Relaxed structures: amorphous SiO2/HfO2 with an oxide layer of 75% Ti and 25% Nd

Each slab has the added oxide between SiO2 below and HfO2 above. Learned potentials melted, quenched and relaxed it. DFT then relaxed only its middle, for up to 12 steps.

A slab (Hf24Nd2O111Si24Ti6), relaxed in r2SCAN:
167
Lattice="10.5 0 0 0 10.5 0 0 0 29" pbc="T T F"
O 3.506 0.895 5.152
O 6.03 0.002 5.28
O 0.724 1.404 5.303
O 8.492 1.073 5.38
O 3.828 8.836 5.591
Si 4.524 10.298 5.816
Si 2.151 1.126 6.035
Si 7.138 0.727 6.225
Si 9.848 1.529 6.16
O 7.426 4.479 6.209
O 1.508 7.546 6.153
O 4.62 3.964 6.265
O 1.972 4.996 6.362
O 9.909 5.659 6.443
O 9.697 3.078 6.566
Si 2.565 8.672 6.636
O 6.497 2.115 6.796
Si 0.924 6.165 6.827
O 1.912 10.171 6.757
O 2.488 2.455 6.931
Si 6.124 3.7 6.868
Si 3.104 3.962 6.932
Si 8.919 4.444 6.915
O 7.571 10.186 7.409
O 4.598 0.019 7.454
O 9.974 0.565 7.473
O 3.237 8.404 8.11
Si 8.942 10.105 8.291
O 6.092 4.233 8.411
O 3.309 4.565 8.397
O 0.801 6.593 8.396
O 8.658 4.427 8.533
O 9.435 8.549 8.525
Si 4.135 9.627 8.738
Si 7.335 4.034 9.372
Si 10.395 7.52 9.38
O 3.316 0.171 9.602
O 7.284 2.472 9.697
O 5.277 8.878 9.691
O 8.715 0.351 9.788
Si 3.154 4.237 9.958
O 2.387 2.848 10.165
O 9.446 6.633 10.339
O 0.937 8.371 10.285
O 7.215 5.066 10.57
Si 7.982 1.485 10.75
O 4.575 4.275 10.822
O 1.057 0.467 10.937
Ti 2.693 1.221 10.877
O 2.529 5.447 10.905
Si 5.662 8.147 11.12
Si 8.155 6.21 11.209
O 7.167 7.519 11.248
O 4.642 6.947 11.505
Si 0.823 9.46 11.461
O 6.823 0.767 11.615
Si 3.972 5.514 11.72
O 8.727 2.589 11.764
O 4.127 1.06 12.008
O 9.854 9.374 12.107
O 5.41 9.224 12.302
Si 5.508 0.34 12.455
O 8.723 5.335 12.493
O 1.951 9.238 12.647
Si 8.673 3.739 12.959
O 3.918 5.196 13.305
Si 9.394 9.605 13.647
O 1.156 1.095 13.703
O 8.217 8.527 13.821
O 8.887 0.647 13.886
O 10.034 3.556 13.876
O 5.705 0.69 14.025
O 7.403 3.521 13.987
Si 1.666 10.093 14.044
O 3.611 2.642 14.477
O 0.249 9.409 14.588
Si 3.686 4.241 14.683
Ti 10.386 1.97 14.78
O 7.03 6.238 14.791
O 3.048 10.14 14.9
Ti 7.358 1.023 15.149
O 2.38 4.967 15.282
Nd 3.737 7.09 15.323
Ti 4.163 1.188 15.403
Ti 7.409 8.017 15.398
Ti 6.988 4.648 15.498
O 4.989 4.652 15.562
Nd 0.174 5.737 15.825
O 7.415 9.972 15.783
O 8.817 1.922 16.013
O 0.988 2.333 16.106
O 1.732 7.548 16.102
O 5.594 8.067 16.123
O 5.866 1.842 16.185
O 8.692 4.58 16.246
O 8.915 7.649 16.258
O 3.557 1.506 17.096
O 6.801 4.076 17.655
O 3.723 6.627 17.712
Hf 8.842 3.042 17.75
O 0.281 4.2 17.762
O 7.122 6.723 17.947
O 3.588 9.145 17.918
Hf 1.752 2.707 18.001
Hf 5.308 2.69 18.033
O 3.547 3.81 18.018
O 0.055 6.722 17.954
O 0.16 9.241 17.992
Hf 1.844 7.909 18.071
O 7.1 9.194 18.116
Hf 5.4 7.888 18.197
Hf 8.859 7.975 18.298
O 7.468 1.729 18.533
O 10.266 1.76 18.527
O 2.04 1.187 19.308
O 5.153 1.171 19.345
Hf 0.236 0.062 19.442
Hf 3.609 5.307 19.392
Hf 7.066 5.335 19.404
Hf 3.58 10.415 19.432
Hf 6.976 0.082 19.475
Hf 0.122 5.357 19.468
O 1.921 6.478 19.573
O 8.824 4.024 19.698
O 5.314 6.457 19.699
O 8.847 6.584 19.785
O 1.764 3.93 19.878
O 5.403 3.915 19.856
O 1.861 9.211 19.923
O 5.315 9.2 19.923
O 8.878 9.566 19.878
O 7.09 5.135 21.548
O 0.101 5.135 21.552
O 3.586 5.136 21.552
O 0.099 10.386 21.556
O 3.595 10.384 21.56
O 7.098 10.385 21.562
O 7.102 2.61 21.75
O 0.094 7.86 21.748
O 7.095 7.859 21.745
O 0.1 2.608 21.755
O 3.597 2.608 21.753
O 3.593 7.859 21.753
Hf 1.848 3.726 22.041
Hf 5.347 3.725 22.034
Hf 8.851 3.723 22.037
Hf 1.844 8.976 22.041
Hf 5.345 8.976 22.044
Hf 8.846 8.976 22.04
Hf 0.1 1.137 23.144
Hf 3.599 1.139 23.144
Hf 7.1 1.142 23.144
Hf 0.094 6.39 23.137
Hf 3.591 6.387 23.138
Hf 7.093 6.389 23.133
O 1.844 5.096 23.514
O 5.341 5.096 23.503
O 8.844 5.098 23.504
O 1.846 10.345 23.516
O 5.348 10.346 23.517
O 8.853 10.346 23.514
O 1.85 2.288 23.571
O 5.351 2.288 23.563
O 8.849 2.289 23.57
O 1.84 7.539 23.567
O 5.346 7.536 23.566
O 8.841 7.538 23.564

A slab (Hf24Nd2O111Si24Ti6), relaxed in r2SCAN:
167
Lattice="10.5 0 0 0 10.5 0 0 0 29" pbc="T T F"
O 4.682 3.587 5.197
O 3.889 1.062 5.281
O 7.399 4.626 5.309
O 5.248 6.187 5.274
O 4.439 8.883 5.371
O 2.062 2.992 5.634
O 0.279 1.008 5.713
Si 5.783 4.693 5.692
Si 3.622 2.554 5.92
O 9.86 3.636 5.885
O 9.553 6.292 6.043
O 8.658 9.953 5.97
Si 5.192 7.603 6.069
Si 4.602 10.347 6.078
O 6.201 0.14 6.246
Si 0.587 2.57 6.205
Si 8.778 4.847 6.209
O 6.732 8.081 6.346
O 0.325 8.695 6.48
Si 10.162 10.208 6.511
Si 7.301 9.563 6.748
Si 10.303 7.266 7.134
O 5.727 4.439 7.285
O 4.367 7.405 7.439
O 3.867 2.398 7.539
O 4.069 10.345 7.623
O 0.714 2.523 7.821
O 8.222 4.952 7.756
O 1.017 6.368 7.75
O 10.142 0.188 8.065
Si 6.739 4.906 8.442
O 9.318 7.638 8.379
O 7.586 9.566 8.351
Si 4.22 1.172 8.565
Si 10.347 1.604 8.832
Si 4.479 6.776 8.913
O 8.894 2.289 8.973
O 5.931 6.104 9.079
O 5.689 1.299 9.22
O 3.171 5.867 9.174
Si 1.555 6.011 9.269
Si 8.438 8.619 9.359
O 6.846 3.821 9.627
O 3.193 1.24 9.79
O 0.897 4.658 9.938
O 4.666 7.91 10.081
Si 8.069 2.951 10.19
O 0.557 1.506 10.253
O 1.199 7.189 10.343
O 7.418 7.737 10.277
O 9.212 9.56 10.436
Si 6.134 0.939 10.747
Si 6.011 8.285 10.93
O 6.204 9.875 10.884
O 9.042 3.935 11.016
O 7.502 1.717 11.078
Si 3.496 1.869 11.25
Si 0.068 4.346 11.319
O 3.592 3.472 11.408
O 4.97 1.425 11.784
Si 0.772 1.535 11.859
Si 0.814 7.122 11.931
Si 9.448 9.608 12.06
O 2.343 1.189 12.171
O 0.053 5.697 12.196
O 0.63 3.121 12.259
O 10.216 0.491 12.447
O 10.388 8.339 12.353
O 5.882 7.867 12.485
O 6.55 3.972 12.63
Ti 4.779 3.885 12.809
O 2.096 7.144 12.893
O 8.117 9.512 12.963
O 4.386 5.562 13.297
Ti 7.049 8.304 13.836
O 7.936 6.804 14.038
Hf 7.591 4.858 14.108
O 4.143 2.827 14.227
Ti 3.109 6.46 14.211
O 1.37 1.285 14.53
O 4.382 10.377 14.611
O 9.195 4.027 14.664
Ti 3.133 1.21 14.875
O 2.455 5.214 15.324
O 10.279 9.256 15.268
O 6.115 4.699 15.359
O 6.146 8.627 15.438
O 3.416 7.731 15.511
Nd 0.624 3.473 15.553
Ti 0.614 0.005 15.909
Ti 4.517 9.187 16.001
Hf 4.735 3.55 16.144
O 2.593 10.346 16.273
O 2.94 2.368 16.416
O 10.178 1.564 16.532
O 5.752 2.032 16.584
O 0.934 4.619 17.628
Nd 2.579 6.396 17.551
O 4.581 4.877 17.792
O 4.704 7.654 17.774
O 4.653 10.223 17.798
O 7.561 5.003 17.876
O 0.762 10.191 17.977
Hf 2.709 0.952 18.059
O 7.982 2.369 18.092
O 7.923 10.418 18.12
O 0.486 7.316 18.234
Hf 6.296 6.449 18.316
O 8.221 7.42 18.318
Hf 6.279 1.276 18.356
Hf 9.663 1.286 18.455
O 1.275 2.126 18.807
O 4.109 2.173 18.808
Si 9.624 6.894 18.985
Hf 7.895 3.876 19.439
Hf 0.865 3.94 19.456
O 2.715 7.924 19.47
Hf 4.483 8.978 19.474
Hf 4.518 3.907 19.618
Hf 0.997 9.006 19.588
Hf 7.91 9.145 19.625
O 6.245 2.765 19.805
O 9.652 2.887 19.798
O 9.653 5.449 19.788
O 6.226 7.933 19.777
O 2.682 4.907 19.904
O 2.72 10.412 19.902
O 6.094 5.315 20.006
O 6.134 10.454 20.028
O 9.685 10.497 20.065
O 9.685 8.016 20.177
O 0.922 4.109 21.678
O 4.42 4.109 21.677
O 7.916 4.111 21.68
O 0.931 9.36 21.674
O 4.432 9.359 21.679
O 7.927 9.361 21.675
O 0.924 1.389 21.868
O 4.425 1.387 21.875
O 7.924 1.391 21.871
O 0.925 6.638 21.872
O 4.427 6.638 21.874
O 7.926 6.639 21.873
Hf 2.674 0.275 22.158
Hf 6.175 0.275 22.161
Hf 9.674 0.276 22.154
Hf 2.675 5.525 22.159
Hf 6.174 5.524 22.162
Hf 9.674 5.525 22.161
Hf 0.922 2.86 23.261
Hf 4.421 2.862 23.263
Hf 7.921 2.861 23.265
Hf 0.928 8.113 23.26
Hf 4.429 8.112 23.264
Hf 7.928 8.112 23.262
O 2.67 4.16 23.635
O 6.165 4.157 23.638
O 9.667 4.157 23.634
O 2.679 9.411 23.635
O 6.18 9.408 23.637
O 9.677 9.408 23.627
O 2.669 1.717 23.684
O 6.173 1.714 23.689
O 9.674 1.714 23.685
O 2.677 6.968 23.684
O 6.179 6.964 23.689
O 9.678 6.966 23.688

A slab (Hf24Nd2O111Si24Ti6), relaxed in r2SCAN:
167
Lattice="10.5 0 0 0 10.5 0 0 0 29" pbc="T T F"
O 6.951 3.549 5.211
O 6.337 0.711 5.28
O 8.089 6.135 5.536
O 4.456 2.57 5.581
O 9.718 8.455 5.593
Si 6.037 2.273 5.722
O 1.895 8.942 5.745
O 7.079 8.586 5.763
O 0.237 0.528 5.888
Si 8.378 7.651 6.128
O 2.039 2.406 6.218
Si 7.242 4.876 6.183
Si 0.393 9.435 6.187
Si 6.135 9.835 6.202
O 3.613 6.975 6.272
O 4.548 9.423 6.252
O 5.799 5.492 6.577
Si 3.227 8.515 6.6
O 9.952 2.892 6.709
Si 0.662 1.818 6.794
Si 3.451 2.865 6.837
O 3.433 4.455 7.119
Si 4.321 5.8 7.143
O 6.229 2.314 7.32
O 8.01 4.345 7.528
O 8.595 7.397 7.716
O 6.647 10.227 7.699
O 0.296 9.447 7.8
Si 8.977 3.139 7.991
O 2.76 8.645 8.174
Si 6.831 1.205 8.32
O 3.767 2.085 8.254
O 0.946 1.65 8.405
O 8.358 1.677 8.422
O 4.397 6.359 8.639
Si 1.286 8.733 8.861
O 0.512 7.299 9.038
Si 9.355 7.456 9.178
O 9.83 3.462 9.33
Si 4.614 2.335 9.636
O 4.884 3.929 9.617
O 5.981 1.438 9.661
Si 0.302 2.225 9.773
Si 4.065 5.328 9.876
O 2.453 5.13 9.959
O 8.683 6.308 10.007
O 9.177 8.923 10.03
O 1.198 9.526 10.291
O 9.995 1.026 10.497
O 1.436 2.816 10.738
Si 10.187 9.95 10.784
O 4.044 1.909 11.111
Si 1.737 4.342 11.21
O 4.689 5.779 11.305
O 0.332 4.898 11.782
Nd 7.55 5.997 11.832
O 2.877 4.355 12.332
O 6.686 8.289 12.273
O 9.888 9.962 12.429
Si 4.561 2.104 12.633
O 3.863 7.953 12.662
O 7.88 3.922 12.825
O 5.177 3.636 12.89
Si 4.299 5.104 12.86
O 1.25 6.882 13.02
O 5.97 1.362 13.087
Si 0.076 5.766 13.147
Si 5.398 7.815 13.121
O 9.189 6.527 13.221
O 5.631 6.21 13.422
O 1.724 9.576 13.606
O 3.372 1.794 13.682
Ti 2.424 7.912 13.806
Si 0.243 10.08 13.849
Nd 7.463 10.057 13.751
Ti 6.97 2.968 13.879
O 0.346 4.768 14.416
O 3.678 5.255 14.395
O 5.481 8.87 14.393
O 0.459 1.086 14.504
O 8.297 1.728 14.56
O 9.721 9.272 14.836
Ti 2.362 1.873 15.192
O 6.347 3.774 15.412
O 2.256 7.57 15.556
Ti 9.703 2.013 15.71
O 7.588 7.382 15.745
O 0.891 3.047 16.008
Si 0.004 4.709 16.025
Hf 4.692 4.722 15.995
O 2.703 0.427 16.106
O 10.102 6.345 16.133
Ti 9.243 7.868 16.087
O 7.207 10.081 16.096
O 3.452 3.025 16.307
O 9.091 3.809 16.304
Hf 5.961 8.398 16.294
O 4.782 6.768 16.363
O 9.438 1.166 17.267
Hf 2.992 7.239 17.345
O 4.149 8.958 17.5
O 0.738 4.869 17.594
O 5.929 4.857 17.75
O 3.349 5.244 17.715
O 9.373 8.68 17.793
Hf 7.64 3.827 17.949
O 6.788 1.791 17.98
Hf 2.279 3.499 18.007
O 1.526 8.63 18.036
Hf 2.549 10.363 18.052
Hf 7.789 10.428 18.064
O 1.527 1.617 18.15
O 6.689 8.695 18.162
O 8.517 5.509 18.533
O 9.164 3.167 19.22
O 3.916 3.266 19.22
O 4.022 0.238 19.296
O 3.787 7.122 19.339
Ti 0.055 8.786 19.301
Hf 10.38 1.592 19.369
Hf 5.355 1.814 19.44
Hf 10.187 5.116 19.39
Hf 4.922 5.333 19.405
Hf 5.181 8.671 19.441
O 9.245 10.428 19.549
O 1.144 3.547 19.835
O 0.487 7.004 19.768
O 1.21 10.315 19.83
O 6.475 0.006 19.87
O 6.435 3.584 19.886
O 6.198 6.896 19.936
O 5.19 1.723 21.511
O 10.441 1.723 21.504
O 5.19 5.223 21.511
O 10.441 5.224 21.505
O 5.191 8.722 21.511
O 10.442 8.722 21.506
O 2.468 1.718 21.706
O 7.716 1.718 21.706
O 2.468 5.218 21.704
O 7.717 5.219 21.706
O 2.47 8.718 21.703
O 7.719 8.717 21.706
Hf 1.356 3.468 21.989
Hf 6.604 3.468 21.995
Hf 1.356 6.968 21.988
Hf 6.605 6.968 21.995
Hf 1.356 10.468 21.99
Hf 6.605 10.467 21.995
Hf 3.941 1.717 23.096
Hf 9.193 1.718 23.09
Hf 3.94 5.218 23.095
Hf 9.192 5.218 23.091
Hf 3.941 8.717 23.094
Hf 9.193 8.716 23.093
O 2.796 3.469 23.517
O 5.237 3.47 23.469
O 8.048 3.468 23.517
O 10.488 3.469 23.461
O 2.795 6.968 23.516
O 5.236 6.971 23.469
O 8.047 6.967 23.519
O 10.489 6.971 23.463
O 2.796 10.468 23.517
O 5.237 10.47 23.467
O 8.048 10.468 23.518
O 10.488 10.472 23.462

A slab (Hf24Nd2O111Si24Ti6), relaxed in r2SCAN:
167
Lattice="10.5 0 0 0 10.5 0 0 0 29" pbc="T T F"
O 7.549 8.555 5.171
O 10.416 8.448 5.307
O 9.002 6.321 5.352
O 5.518 10.246 5.515
O 6.22 2.295 5.702
Si 8.935 7.883 5.712
O 3.552 1.296 5.812
O 8.865 1.651 5.895
O 2.268 9.375 5.924
O 0.997 1.225 6.04
O 2.024 6.709 5.964
O 0.493 4.634 6.11
Si 5.123 1.172 6.192
O 8.237 4.099 6.162
Si 1.264 8.144 6.211
Si 6.49 9.203 6.249
Si 2.34 0.419 6.446
Si 7.66 2.62 6.414
Si 9.44 5.14 6.38
Si 1.809 5.321 6.831
Si 10.136 1.412 6.865
O 3.163 4.462 7.133
O 5.609 8.139 7.105
O 8.773 8.165 7.32
O 7.305 10.165 7.298
O 9.89 0.076 7.744
O 5.156 1.197 7.83
O 0.75 8.021 7.76
O 10.246 2.674 7.894
O 9.471 5.821 7.858
O 7.465 2.416 8.018
Si 8.641 9.618 8.022
O 2.434 0.303 8.056
O 1.423 5.681 8.384
O 5.323 3.706 8.53
Si 4.047 4.688 8.525
O 4.529 6.225 8.536
Si 0.167 6.698 8.556
Si 5.025 7.752 8.581
Si 6.013 2.256 8.727
O 3.753 8.69 8.997
Si 2.967 10.021 9.356
Si 10.192 2.607 9.57
O 8.276 9.583 9.591
O 6.203 7.921 9.658
O 3.235 4.272 9.82
O 10.238 7.215 10.041
O 0.112 1.141 10.119
O 6.373 1.792 10.225
O 8.759 2.933 10.215
O 0.711 3.688 10.173
O 3.967 0.385 10.297
O 1.718 9.626 10.283
Si 7.148 8.872 10.533
Si 2.027 4.286 10.871
Si 0.728 0.066 11.14
Si 7.628 2.293 11.195
Si 9.72 7.902 11.416
O 6.231 9.881 11.4
O 8.082 7.965 11.492
O 1.849 5.63 11.697
O 10.181 9.452 11.743
Si 4.738 10.469 11.66
O 6.975 3.49 12.038
O 2.609 3.262 12.057
O 8.22 1.178 12.175
O 1.44 0.829 12.375
O 5.064 5.628 12.541
O 3.996 9.259 12.481
O 4.529 1.244 12.662
O 10.064 7.077 12.77
Ti 2.838 1.806 13.121
Ti 6.439 4.75 13.177
Nd 3.139 5.32 13.508
O 7.924 5.731 13.572
Si 8.951 6.866 13.934
Nd 8.666 0.122 14.064
Si 3.879 9.229 14.097
O 3.623 7.658 14.509
O 8.258 8.223 14.519
O 2.72 10.331 14.546
O 2.947 2.904 14.606
O 5.8 4.101 14.756
O 5.273 9.688 14.834
O 0.044 1.24 15.098
O 9.763 6.512 15.334
O 0.035 9.251 15.251
O 7.904 1.967 15.51
Ti 1.303 10.407 15.83
O 3.087 5.356 15.987
Ti 9.544 2.465 16.088
O 8.66 4.266 16.158
O 0.739 3.89 16.26
Hf 9.211 8.289 16.449
Hf 6.638 3.693 16.497
Hf 3.72 7.166 16.497
Ti 6.048 9.561 16.497
O 7.867 9.785 16.45
Hf 2.87 3.387 16.565
O 2.461 8.681 16.628
Ti 10.137 5.202 16.71
O 1.98 1.513 16.934
O 4.799 2.933 17.142
O 5.513 7.887 17.069
O 6.142 5.411 17.377
O 0.147 6.959 17.604
O 5.234 0.067 17.674
O 0.493 9.986 17.666
O 9.537 2.042 17.802
O 8.214 7.512 18.184
Hf 1.482 8.377 18.442
O 9.684 4.665 18.458
O 3.02 6.933 18.545
O 7.081 3.096 18.592
O 3.001 4.109 18.631
Hf 1.54 0.996 18.83
Hf 6.44 6.651 18.903
Hf 4.921 3.08 19.197
O 3.368 1.645 19.314
O 2.61 9.766 19.32
Hf 8.93 3.093 19.405
Hf 9.58 6.523 19.526
Hf 4.588 10.299 19.554
O 5.077 5.094 19.94
Hf 2.906 5.566 19.925
O 7.821 5.593 19.865
O 5.555 8.472 19.891
O 0.186 1.826 20.003
O 0.225 8.236 19.982
O 5.699 1.432 20.084
O 0.862 5.371 20.074
O 4.205 3.305 21.665
O 9.457 3.308 21.655
O 4.206 6.802 21.664
O 9.457 6.801 21.654
O 4.21 10.302 21.663
O 9.46 10.3 21.654
O 1.485 3.296 21.857
O 6.732 3.301 21.86
O 1.485 6.796 21.859
O 6.734 6.799 21.86
O 1.487 10.297 21.854
O 6.734 10.299 21.855
Hf 0.375 1.546 22.139
Hf 5.622 1.549 22.148
Hf 0.371 5.047 22.142
Hf 5.62 5.051 22.15
Hf 0.374 8.546 22.139
Hf 5.623 8.55 22.148
Hf 2.955 3.295 23.249
Hf 8.209 3.3 23.242
Hf 2.957 6.796 23.249
Hf 8.21 6.798 23.243
Hf 2.957 10.296 23.246
Hf 8.211 10.298 23.24
O 4.253 1.549 23.62
O 9.504 1.552 23.609
O 4.25 5.051 23.623
O 9.503 5.052 23.616
O 4.252 8.548 23.62
O 9.505 8.548 23.611
O 1.81 1.544 23.67
O 7.065 1.549 23.67
O 1.809 5.044 23.672
O 7.063 5.049 23.673
O 1.81 8.548 23.67
O 7.064 8.551 23.671

A slab (Hf24Nd2O111Si24Ti6), relaxed in r2SCAN:
167
Lattice="10.5 0 0 0 10.5 0 0 0 29" pbc="T T F"
O 5.884 4.93 5.241
O 6.747 2.186 5.328
O 7.482 9.965 5.394
O 4.007 6.961 5.526
O 6.456 7.503 5.539
O 4.28 2.982 5.69
O 2.08 8.963 5.734
O 2.395 1.121 5.81
Si 5.82 3.424 5.897
O 1.711 3.65 5.894
O 1.597 6.34 5.863
Si 5.43 6.338 5.969
Si 7.099 0.85 6.194
Si 2.645 7.499 6.215
Si 7.484 8.54 6.205
Si 2.865 2.581 6.33
O 9.919 5.189 6.313
O 8.898 7.745 6.252
Si 1.023 4.974 6.505
Si 1.762 10.338 6.564
O 0.201 0.15 6.894
O 5.765 0.5 7.094
Si 9.241 6.435 7.142
O 8.332 1.097 7.214
O 6.34 3.605 7.438
O 5.428 6.012 7.584
O 7.943 5.783 7.834
O 2.886 7.628 7.82
O 7.07 8.876 7.753
O 3.097 2.569 7.93
Si 9.657 0.679 8.024
O 2.472 10.2 8.008
O 1.308 4.886 8.107
Si 6.574 5.019 8.221
O 10.321 6.966 8.264
Si 6.027 9.979 8.344
Si 3.154 8.936 8.742
O 10.076 2.051 8.819
Si 2.486 3.858 8.883
O 4.735 9.194 8.872
O 9.272 10.088 9.207
O 3.764 4.517 9.64
O 6.318 0.433 9.652
O 6.373 4.789 9.781
Si 10.475 6.66 9.832
O 1.611 3.243 10.078
Si 0.397 2.196 10.211
O 9.545 5.367 10.233
O 7.424 8.327 10.225
O 2.54 9.071 10.242
O 1.485 6.354 10.356
Si 8.85 9.118 10.467
O 1.058 0.792 10.647
O 3.765 0.9 10.63
O 9.988 7.976 10.615
Si 4.984 4.966 10.652
O 4.893 6.567 10.902
Si 2.44 0.017 11.034
Si 5.331 0.535 10.967
O 9.885 2.893 11.278
Ti 6.002 7.955 11.307
Si 9.674 4.472 11.566
O 5.269 9.567 11.653
Si 1.761 6.13 11.94
O 5.946 1.603 12
O 5.331 4.112 11.989
O 8.7 9.751 11.966
O 0.503 5.098 12.382
O 3.028 5.341 12.463
O 2.38 10.278 12.624
O 1.583 7.53 12.709
O 8.629 4.716 12.762
O 6.765 7.694 12.904
Si 5.492 2.827 12.975
Ti 7.894 8.997 13.482
Ti 2.249 8.846 13.731
O 4.141 2.566 13.796
O 6.634 2.91 14.2
Ti 9.818 4.937 14.22
Nd 2.634 4.116 14.277
O 3.804 8.469 14.375
O 0.37 3.497 14.524
O 6.987 10.205 14.466
O 8.8 7.944 14.618
O 0.446 6.154 14.9
O 6.127 5.524 15.223
O 0.758 1.248 15.335
O 1.101 8.91 15.252
Hf 6.645 1.213 15.694
Ti 6.958 4.146 15.748
O 8.848 4.474 15.72
Nd 4.807 7.242 15.934
O 3.17 5.547 16.005
Hf 10.206 7.639 15.986
O 8.365 1.921 16.133
Hf 10.201 2.69 16.289
Ti 0.874 10.437 16.476
O 5.766 2.915 16.692
O 9.616 9.464 16.806
O 2.53 10.456 17.215
O 6.306 0.05 17.273
O 0.801 4.034 17.499
O 6.253 7.952 17.642
O 0.898 7.193 17.663
O 0.215 1.193 17.788
O 7.157 4.699 17.763
O 8.683 7.086 17.771
Hf 2.476 5.697 17.858
Hf 7.934 9.18 17.972
O 3.759 7.2 18.148
Hf 5.462 3.533 18.634
Si 7.92 5.844 18.618
O 3.84 4.563 18.725
O 8.111 0.52 18.805
O 4.42 1.766 18.773
Hf 2.788 0.484 19.076
Hf 6.033 0.599 19.317
O 9.318 5.465 19.429
Hf 10.427 7.284 19.397
Hf 5.229 7.854 19.363
O 4.335 9.711 19.45
Hf 0.327 3.794 19.474
O 9.425 9.004 19.47
Hf 9.949 0.609 19.57
O 9.434 2.536 19.745
O 6.78 6.232 19.728
O 1.421 5.779 19.813
O 6.782 9.197 19.849
O 1.447 9.665 19.832
O 1.664 2.228 19.853
O 6.643 2.447 19.865
O 0.315 0.624 21.503
O 5.566 0.621 21.505
O 0.311 4.111 21.513
O 5.562 4.111 21.507
O 0.314 7.61 21.502
O 5.565 7.611 21.5
O 2.84 0.614 21.694
O 8.09 0.618 21.701
O 2.836 4.11 21.707
O 8.087 4.114 21.71
O 2.836 7.608 21.691
O 8.087 7.616 21.698
Hf 1.72 2.361 21.993
Hf 6.972 2.365 21.995
Hf 1.719 5.859 21.992
Hf 6.972 5.864 21.989
Hf 1.724 9.362 21.98
Hf 6.974 9.366 21.988
Hf 4.306 0.611 23.084
Hf 9.559 0.615 23.087
Hf 4.307 4.109 23.09
Hf 9.555 4.114 23.096
Hf 4.304 7.609 23.079
Hf 9.556 7.614 23.085
O 0.347 9.366 23.447
O 0.348 2.361 23.466
O 3.156 2.357 23.519
O 5.596 2.363 23.464
O 8.408 2.364 23.523
O 0.346 5.866 23.464
O 3.157 5.864 23.515
O 5.595 5.863 23.456
O 8.406 5.869 23.518
O 3.157 9.359 23.505
O 5.595 9.362 23.452
O 8.409 9.365 23.516
